Relaxed structures from a DFT study of SiHI2 adsorbed on Si-terminated tetragonal MoSi2(112) precovered with 16.9 Si per nm²

They can include metastable forms and reference structures, such as a clean host or a free molecule. Learned potentials proposed many of the starting structures, and made any amorphous part.

A slab (HI2Mo24Si82), relaxed in rev-vdW-DF2 with the first 48 atoms held:
109
Lattice="12.8556 0 0 -3.222 9.6417 0 0 0 27.5" pbc="T T F"
Si 3.178 3.18 6
Si 9.606 3.18 6
Si -0.039 6.394 6
Si 6.389 6.394 6
Si 3.172 9.608 6
Si 9.6 9.608 6
Si 5.609 2.397 6.673
Si 12.036 2.397 6.673
Si 2.392 5.611 6.673
Si 8.82 5.611 6.673
Si -0.825 8.825 6.673
Si 5.603 8.825 6.673
Mo 1.581 1.583 7.321
Mo 8.009 1.583 7.321
Mo 4.793 4.797 7.321
Mo 11.22 4.797 7.321
Mo 1.576 8.011 7.321
Mo 8.004 8.011 7.321
Si 3.982 0.769 7.968
Si 10.41 0.769 7.968
Si 0.765 3.983 7.968
Si 7.193 3.983 7.968
Si 3.977 7.197 7.968
Si 10.404 7.197 7.968
Si 3.196 3.199 8.641
Si 9.624 3.199 8.641
Si -0.02 6.413 8.641
Si 6.407 6.413 8.641
Si 3.191 9.627 8.641
Si 9.619 9.627 8.641
Mo 5.597 2.385 9.289
Mo 12.024 2.385 9.289
Mo 2.38 5.599 9.289
Mo 8.808 5.599 9.289
Mo -0.836 8.813 9.289
Mo 5.591 8.813 9.289
Si 1.57 1.571 9.937
Si 7.997 1.571 9.937
Si 4.781 4.785 9.937
Si 11.209 4.785 9.937
Si 1.564 7.999 9.937
Si 7.992 7.999 9.937
Si 4 0.787 10.609
Si 10.428 0.787 10.609
Si 0.784 4.001 10.609
Si 7.212 4.001 10.609
Si 3.995 7.215 10.609
Si 10.423 7.215 10.609
Mo 3.194 3.197 11.327
Mo 9.6 3.178 11.291
Mo -0.005 6.382 11.316
Mo 6.41 6.422 11.314
Mo 3.163 9.616 11.285
Mo 9.618 9.636 11.276
Si 5.579 2.404 11.88
Si 12.005 2.41 11.894
Si 2.384 5.602 11.889
Si -0.808 8.785 11.894
Si 5.586 8.815 11.924
Si 8.839 5.58 11.982
Si 1.6 1.585 12.485
Si 1.634 7.971 12.537
Si 8.008 8.078 12.474
Si 7.991 1.592 12.598
Si 4.807 4.835 12.594
Si 11.156 4.788 12.727
Mo 10.381 0.841 13.234
Mo 7.127 3.968 13.211
Mo 4.015 7.226 13.228
Mo -2.351 7.263 13.203
Mo 4.051 0.725 13.3
Mo 0.818 3.938 13.317
Si 6.771 6.384 13.817
Si 3.184 9.516 13.788
Si 9.454 9.564 13.812
Si 3.172 3.103 13.903
Si 9.454 3.183 13.86
Si 0.038 6.432 13.872
Si 2.709 5.417 14.498
Si -1.171 9.253 14.471
Si 6.015 2.087 14.555
Si 11.626 2.935 14.583
Si 5.44 9.356 14.704
Si 8.727 7.348 15.02
Si 1.123 1.986 15.144
Si 1.077 8.395 15.155
Si 6.063 4.623 15.482
Si 11.079 0.039 15.622
Si -1.686 6.463 15.661
Si 5.384 6.904 15.656
Si 0.366 4.873 15.829
Si 3.425 1.497 15.883
Si 8.239 3.878 15.903
Si 3.151 7.563 16.009
Si 3.911 3.863 16.183
Si 7.026 2.015 16.741
Si -0.885 8.5 16.681
Si 11.648 3.45 16.935
Si 4.489 9.427 16.928
Si -0.298 1.258 16.987
Si 2.359 5.504 17.016
Si 9.851 5.112 17.108
Si 6.608 8.303 17.105
Si 8.891 7.344 17.461
Si -2.516 9.13 18.351
Si 6.219 2.585 18.884
I 5.902 5.043 19.212
I 4.166 1.37 19.57
H 7.249 2.207 19.902

A slab (HI2Mo24Si82), relaxed in rev-vdW-DF2 with the first 48 atoms held:
109
Lattice="12.8556 0 0 -3.222 9.6417 0 0 0 27.5" pbc="T T F"
Si 3.178 3.18 6
Si 9.606 3.18 6
Si -0.039 6.394 6
Si 6.389 6.394 6
Si 3.172 9.608 6
Si 9.6 9.608 6
Si 5.609 2.397 6.673
Si 12.036 2.397 6.673
Si 2.392 5.611 6.673
Si 8.82 5.611 6.673
Si -0.825 8.825 6.673
Si 5.603 8.825 6.673
Mo 1.581 1.583 7.321
Mo 8.009 1.583 7.321
Mo 4.793 4.797 7.321
Mo 11.22 4.797 7.321
Mo 1.576 8.011 7.321
Mo 8.004 8.011 7.321
Si 3.982 0.769 7.968
Si 10.41 0.769 7.968
Si 0.765 3.983 7.968
Si 7.193 3.983 7.968
Si 3.977 7.197 7.968
Si 10.404 7.197 7.968
Si 3.196 3.199 8.641
Si 9.624 3.199 8.641
Si -0.02 6.413 8.641
Si 6.407 6.413 8.641
Si 3.191 9.627 8.641
Si 9.619 9.627 8.641
Mo 5.597 2.385 9.289
Mo 12.024 2.385 9.289
Mo 2.38 5.599 9.289
Mo 8.808 5.599 9.289
Mo -0.836 8.813 9.289
Mo 5.591 8.813 9.289
Si 1.57 1.571 9.937
Si 7.997 1.571 9.937
Si 4.781 4.785 9.937
Si 11.209 4.785 9.937
Si 1.564 7.999 9.937
Si 7.992 7.999 9.937
Si 4 0.787 10.609
Si 10.428 0.787 10.609
Si 0.784 4.001 10.609
Si 7.212 4.001 10.609
Si 3.995 7.215 10.609
Si 10.423 7.215 10.609
Mo 3.194 3.195 11.328
Mo 9.601 3.178 11.289
Mo -0.005 6.383 11.318
Mo 6.41 6.421 11.313
Mo 3.162 9.617 11.285
Mo 9.619 9.636 11.278
Si 5.579 2.404 11.878
Si 12.005 2.408 11.894
Si 2.383 5.601 11.888
Si -0.81 8.786 11.896
Si 5.586 8.814 11.924
Si 8.841 5.581 11.979
Si 1.6 1.585 12.489
Si 1.633 7.973 12.537
Si 8.008 8.077 12.473
Si 7.992 1.59 12.599
Si 4.807 4.834 12.595
Si 11.158 4.788 12.726
Mo 10.381 0.838 13.232
Mo 7.129 3.968 13.208
Mo 4.012 7.224 13.226
Mo -2.352 7.263 13.205
Mo 4.051 0.728 13.315
Mo 0.818 3.937 13.318
Si 9.461 3.184 13.846
Si 6.773 6.383 13.815
Si 3.184 9.515 13.79
Si 9.451 9.56 13.816
Si 3.172 3.103 13.909
Si 0.035 6.431 13.874
Si 6.009 2.094 14.548
Si 2.706 5.417 14.495
Si -1.175 9.259 14.478
Si 11.625 2.933 14.587
Si 5.436 9.349 14.702
Si 8.727 7.342 15.022
Si 1.117 1.989 15.152
Si 1.069 8.39 15.156
Si 6.061 4.617 15.477
Si 11.071 0.034 15.621
Si 5.381 6.9 15.648
Si -1.689 6.461 15.663
Si 0.361 4.868 15.829
Si 3.416 1.503 15.896
Si 8.253 3.895 15.875
Si 3.147 7.562 15.996
Si 3.907 3.87 16.189
Si 7.076 2.014 16.696
Si -0.894 8.497 16.688
Si 11.643 3.449 16.942
Si 4.488 9.414 16.933
Si -0.313 1.254 16.989
Si 2.351 5.512 17.012
Si 9.853 5.109 17.111
Si 6.6 8.296 17.104
Si 8.875 7.333 17.461
Si -2.539 9.119 18.35
Si 6.466 2.609 18.879
I 5.794 4.982 19.249
H 5.441 1.773 19.574
I 8.63 2.225 20.057
